Relaxed structures: P-43n Ag3PO4(100) on Ibam SiSe2(010)

2 cells of Ag3PO4(100) on 2 of SiSe2(010), with [011] along [101]; the film is strained by +0.4% and −2.2% in the plane and +1.4% along its normal. The learned potential PET-MAD placed the film on the substrate, for up to three pairs of terminations. DFT then relaxed up to 6 Å on each side of the interface, with the rest of the substrate held and the rest of the film rigid, and the same atoms of each slab alone.

The interface (48 Ag, 64 O, 16 P, 32 Se and 16 Si atoms), relaxed in r2SCAN+rVV10:
176
Lattice="5.8508 6.0077 0 -5.8508 6.0077 0 0 0 56" pbc="T T F"
Se -0.002 4.267 7.035
Se -2.926 7.778 7.025
Se 2.925 7.778 7.025
Se -0.002 10.275 7.035
Si -1.464 3.014 8.255
Si 1.46 3.014 8.252
Si -1.464 9.022 8.255
Si 1.459 9.021 8.252
Se 0 1.739 9.456
Se -2.929 4.278 9.464
Se 2.922 4.278 9.464
Se 0 7.747 9.456
Se 0 4.725 11.919
Se -2.925 7.29 11.919
Se 2.925 7.29 11.919
Se 0 10.733 11.919
Si -4.388 6.008 13.115
Si -1.463 6.008 13.115
Si 1.463 6.008 13.115
Si 4.388 6.008 13.115
Se 0 1.283 14.311
Se -2.925 4.725 14.311
Se 2.925 4.725 14.311
Se 0 7.29 14.311
Se 0 4.287 16.739
Se -2.925 7.729 16.739
Se 2.925 7.729 16.739
Se 0 10.294 16.739
Si -1.463 3.004 17.935
Si 1.463 3.004 17.935
Si -1.463 9.012 17.935
Si 1.463 9.012 17.935
Se 0 1.721 19.132
Se -2.925 4.287 19.132
Se 2.925 4.287 19.132
Se 0 7.729 19.132
Se -2.86 7.29 21.502
Se -0.029 10.745 21.47
Se 0.098 4.7 21.617
Se 2.838 7.27 21.631
Si -4.366 5.995 22.626
Si -1.446 5.958 22.72
Si 4.373 5.997 22.721
Si 1.494 5.952 22.933
Se 0.014 1.37 23.793
Se -2.935 4.592 23.754
Se 3.05 4.726 24.069
Se -0.075 7.207 24.072
O 0.884 3.673 25.73
Ag -4.674 5.881 25.726
O 2.581 7.907 25.689
O -3.269 7.757 25.844
O 0.77 9.69 25.814
Ag -1.062 6.986 26.525
Ag 4.531 7.062 26.53
P 1.713 2.746 26.641
Ag -1.073 4.02 26.583
P 1.803 8.836 26.62
Ag -1.205 9.969 26.724
O -3.088 3.806 27.371
O 2.64 3.632 27.544
O 0.742 1.937 27.563
Ag 1.83 5.82 27.625
O 0.993 8.003 27.66
Ag -3.986 5.845 28.423
O -1.892 6.684 28.672
O -0.212 11.026 28.696
O -0.079 4.922 28.791
O 3.8 6.755 28.814
Ag -2.269 2.84 29.616
P -1.009 5.805 29.629
P 4.726 5.833 29.648
Ag -2.27 8.757 29.648
Ag 0.647 2.792 29.694
Ag 0.68 8.895 29.695
O 3.869 4.848 30.488
O -1.958 4.909 30.484
O -0.255 0.687 30.597
O -0.228 6.753 30.562
Ag -4.01 5.839 31.192
Ag 1.841 5.839 31.192
O 0.958 3.733 31.8
O -3.133 7.944 31.801
O 2.718 7.944 31.801
O 0.958 9.741 31.8
Ag -1.087 1.322 32.69
P 1.838 2.836 32.703
Ag -1.089 4.358 32.69
Ag -1.087 7.33 32.69
P 1.838 8.844 32.703
Ag -1.089 10.366 32.69
O 0.939 1.954 33.602
O -3.117 3.717 33.605
O 2.734 3.717 33.605
O 0.939 7.962 33.602
Ag -4.011 5.841 34.193
Ag 1.84 5.841 34.193
O -0.207 4.931 34.83
O -1.967 6.751 34.836
O 3.884 6.751 34.836
O -0.207 10.939 34.83
Ag -2.542 2.835 35.742
Ag 0.387 2.84 35.738
P -1.084 5.84 35.723
P 4.767 5.84 35.723
Ag -2.542 8.842 35.742
Ag 0.387 8.848 35.738
O -0.191 0.729 36.614
O -1.975 4.942 36.615
O 3.876 4.942 36.615
O -0.192 6.737 36.614
Ag -4.01 5.839 37.258
Ag 1.841 5.839 37.258
O 0.958 3.733 37.866
O -3.133 7.944 37.867
O 2.718 7.944 37.867
O 0.958 9.741 37.866
Ag -1.087 1.322 38.756
P 1.838 2.836 38.769
Ag -1.089 4.358 38.756
Ag -1.087 7.33 38.756
P 1.838 8.844 38.769
Ag -1.089 10.366 38.756
O 0.939 1.954 39.668
O -3.117 3.717 39.671
O 2.734 3.717 39.671
O 0.939 7.962 39.668
Ag -4.011 5.841 40.259
Ag 1.84 5.841 40.259
O -0.207 4.931 40.896
O -1.967 6.751 40.902
O 3.884 6.751 40.902
O -0.207 10.939 40.896
Ag -2.542 2.835 41.808
Ag 0.387 2.84 41.804
P -1.084 5.84 41.789
P 4.767 5.84 41.789
Ag -2.542 8.842 41.808
Ag 0.387 8.848 41.804
O -0.191 0.729 42.68
O -1.975 4.942 42.681
O 3.876 4.942 42.681
O -0.192 6.737 42.68
Ag -4.01 5.839 43.324
Ag 1.841 5.839 43.324
O 0.932 3.687 43.92
O -3.08 7.967 43.934
O 2.707 8.007 43.922
O 0.869 9.733 43.934
Ag -1.114 1.362 44.843
P 1.837 2.818 44.825
P 1.802 8.881 44.826
Ag -1.095 4.441 44.856
Ag -1.13 7.326 44.936
Ag -1.077 10.483 44.939
O 0.97 1.901 45.716
O 2.695 3.742 45.732
O -3.181 3.787 45.718
O 0.947 7.951 45.733
Ag 1.823 5.848 46.11
Ag -4.028 5.851 46.425
O -0.24 4.953 47
O 3.879 6.759 46.996
O -1.967 6.848 47.209
O -0.247 10.869 47.2
Ag -2.507 2.84 47.882
Ag 0.277 2.868 47.877
Ag 0.278 8.735 47.9
Ag -2.516 8.989 47.906
P -1.124 5.793 48.004
P 4.763 5.922 47.996
O -0.199 0.875 48.767
O -2.003 4.831 48.783
O 3.779 5.069 48.888
O -0.128 6.646 48.884
Ag 1.825 5.859 48.971

The strained slab of P-43n Ag3PO4(100) alone (48 Ag, 64 O and 16 P atoms), relaxed in r2SCAN+rVV10:
128
Lattice="5.8508 6.0077 0 -5.8508 6.0077 0 0 0 38.4" pbc="T T F"
Ag -4.044 5.832 7.504
O 1.097 9.831 7.541
O 0.878 3.667 7.585
O -3.221 7.783 7.614
O 2.771 7.865 7.755
P 1.806 2.821 8.443
P 1.924 8.892 8.492
Ag -0.964 10.233 8.463
Ag -1.08 1.383 8.641
Ag -0.999 4.231 8.57
Ag -1.131 7.396 8.557
O 2.833 3.715 9.207
O -3.034 3.804 9.39
O 0.876 8.156 9.404
O 0.957 2.011 9.495
Ag 1.867 5.882 9.519
Ag -4.017 5.83 10.343
O -0.286 11.114 10.57
O -0.077 5.079 10.681
O -1.973 6.774 10.688
O 3.701 6.813 10.804
Ag -2.241 8.864 11.522
Ag -2.216 2.908 11.621
Ag 0.708 2.902 11.582
P -1.008 5.917 11.573
P 4.682 5.897 11.574
Ag 0.715 8.974 11.554
O 3.873 4.879 12.428
O -1.892 4.976 12.447
O -0.27 0.752 12.489
O -0.203 6.874 12.475
Ag -4.033 5.857 13.117
Ag 1.817 5.857 13.117
O 0.934 3.752 13.724
O -3.156 7.963 13.726
O 2.694 7.963 13.726
O 0.934 9.76 13.724
Ag -1.111 1.341 14.615
P 1.814 2.854 14.628
Ag -1.113 4.377 14.615
Ag -1.111 7.349 14.615
P 1.814 8.862 14.628
Ag -1.113 10.384 14.615
O 0.915 1.973 15.527
O -3.141 3.736 15.53
O 2.71 3.736 15.53
O 0.915 7.981 15.527
Ag -4.035 5.859 16.118
Ag 1.816 5.859 16.118
O -0.23 4.95 16.754
O -1.991 6.769 16.761
O 3.86 6.769 16.761
O -0.23 10.957 16.754
P -1.107 5.859 17.648
P 4.743 5.859 17.648
Ag -2.566 2.853 17.667
Ag 0.363 2.859 17.662
Ag -2.566 8.861 17.667
Ag 0.363 8.866 17.662
O -0.215 0.748 18.539
O -1.998 4.961 18.54
O 3.852 4.961 18.54
O -0.215 6.755 18.539
Ag -4.033 5.857 19.183
Ag 1.817 5.857 19.183
O 0.934 3.752 19.79
O -3.156 7.963 19.792
O 2.694 7.963 19.792
O 0.934 9.76 19.79
Ag -1.111 1.341 20.681
P 1.814 2.854 20.694
Ag -1.113 4.377 20.681
Ag -1.111 7.349 20.681
P 1.814 8.862 20.694
Ag -1.113 10.384 20.681
O 0.915 1.973 21.593
O -3.141 3.736 21.596
O 2.71 3.736 21.596
O 0.915 7.981 21.593
Ag -4.035 5.859 22.184
Ag 1.816 5.859 22.184
O -0.23 4.95 22.82
O -1.991 6.769 22.827
O 3.86 6.769 22.827
O -0.23 10.957 22.82
Ag -2.566 2.853 23.733
Ag 0.363 2.859 23.729
P -1.107 5.859 23.714
P 4.743 5.859 23.714
Ag -2.566 8.861 23.733
Ag 0.363 8.866 23.729
O -0.215 0.748 24.605
O -1.998 4.961 24.606
O 3.852 4.961 24.606
O -0.215 6.755 24.605
Ag -4.033 5.857 25.249
Ag 1.817 5.857 25.249
O 0.908 3.706 25.844
O 2.684 8.025 25.847
O -3.104 7.985 25.859
O 0.845 9.752 25.859
P 1.813 2.836 26.749
Ag -1.138 1.381 26.768
Ag -1.119 4.46 26.781
P 1.778 8.899 26.751
Ag -1.153 7.344 26.861
Ag -1.101 10.502 26.863
O 0.946 1.92 27.641
O -3.205 3.805 27.642
O 2.671 3.761 27.656
O 0.923 7.97 27.658
Ag 1.799 5.867 28.034
Ag -4.051 5.869 28.349
O -0.264 4.971 28.925
O 3.856 6.778 28.921
O -1.991 6.867 29.134
O -0.27 10.888 29.125
Ag -2.531 2.858 29.806
Ag 0.254 2.886 29.802
Ag 0.255 8.754 29.825
Ag -2.539 9.007 29.831
P -1.147 5.811 29.929
P 4.74 5.941 29.921
O -0.223 0.893 30.692
O -2.026 4.85 30.707
O 3.755 5.088 30.812
O -0.152 6.665 30.809
Ag 1.801 5.878 30.896
